Relaxed crystal structures

CaBiTaO5 (Pbca), relaxed in HSE06:
{"group": "Pbca", "cell": {"a": 5.491, "b": 16.075, "c": 10.439}, "sites": [["Ca", "8c", 0.0245, 0.069, 0.1339], ["Bi", "8c", 0.044, 0.7442, 0.1474], ["Ta", "8c", -0.0327, 0.0745, 0.6167], ["O", "8c", 0.0892, 0.1752, 0.6923], ["O", "8c", 0.2512, 0.5227, 0.7653], ["O", "8c", 0.2215, 0.6384, -0.005], ["O", "8c", 0.2851, 0.5309, 0.5088], ["O", "8c", 0.2527, 0.1696, 0.276]]}

CaLaMgTaO6 (Pc), relaxed in HSE06:
{"group": "Pc", "cell": {"a": 5.532, "b": 5.65, "c": 9.623, "beta": 124.99}, "sites": [["Ca", "2a", 0, 0.2028, 0], ["La", "2a", 0.4764, 0.2918, 0.4973], ["Mg", "2a", 0.2371, 0.2493, 0.7493], ["Ta", "2a", 0.7359, 0.2472, 0.2475], ["O", "2a", 0.0666, 0.046, 0.2933], ["O", "2a", 0.4046, 0.4473, 0.2036], ["O", "2a", 0.4888, 0.0364, 0.7011], ["O", "2a", 0.5863, 0.2756, 0.0061], ["O", "2a", 0.8944, 0.2199, 0.492], ["O", "2a", 0.9846, 0.4664, 0.799]]}

CaBiMgTaO6 (Pc), relaxed in HSE06:
{"group": "Pc", "cell": {"a": 5.465, "b": 5.689, "c": 9.551, "beta": 124.7}, "sites": [["Ca", "2a", 0, 0.1941, 0], ["Bi", "2a", 0.4751, 0.2787, 0.497], ["Mg", "2a", 0.2408, 0.2536, 0.7547], ["Ta", "2a", 0.7335, 0.2561, 0.2483], ["O", "2a", 0.0902, 0.0515, 0.3096], ["O", "2a", 0.3977, 0.4315, 0.2141], ["O", "2a", 0.5028, 0.0487, 0.7018], ["O", "2a", 0.5923, 0.2666, 0.0122], ["O", "2a", 0.8798, 0.2062, 0.4983], ["O", "2a", 0.9818, 0.4661, 0.8072]]}

Ta2O3(TeO3)2 (P21/c), relaxed in HSE06:
{"group": "P2_1/c", "cell": {"a": 7.171, "b": 7.612, "c": 14.755, "beta": 102.52}, "sites": [["Ta", "4e", 0.0528, 0.1998, 0.9324], ["Ta", "4e", 0.3648, 0.0046, 0.5975], ["Te", "4e", 0.1314, 0.6282, 0.8148], ["Te", "4e", 0.4576, 0.0683, 0.8309], ["O", "2a", 0, 0, 0], ["O", "2d", 0.5, 0, 0.5], ["O", "4e", 0.0975, 0.5909, 0.6877], ["O", "4e", 0.1124, 0.1039, 0.3496], ["O", "4e", 0.1728, 0.6684, 0.0536], ["O", "4e", 0.2082, 0.1942, 0.5407], ["O", "4e", 0.276, 0.056, 0.718], ["O", "4e", 0.2815, 0.0683, 0.9069], ["O", "4e", 0.3987, 0.649, 0.8318], ["O", "4e", 0.4862, 0.1909, 0.3292]]}

Ca2HoTaO6 (P21/c), relaxed in HSE06:
{"group": "P2_1/c", "cell": {"a": 5.58, "b": 5.796, "c": 9.777, "beta": 124.71}, "sites": [["Ca", "4e", 0.2612, 0.0522, 0.7468], ["Ho", "2a", 0, 0, 0], ["Ta", "2d", 0.5, 0, 0.5], ["O", "4e", 0.1556, 0.0468, 0.2662], ["O", "4e", 0.2652, 0.685, 0.0537], ["O", "4e", 0.384, 0.2154, 0.0642]]}
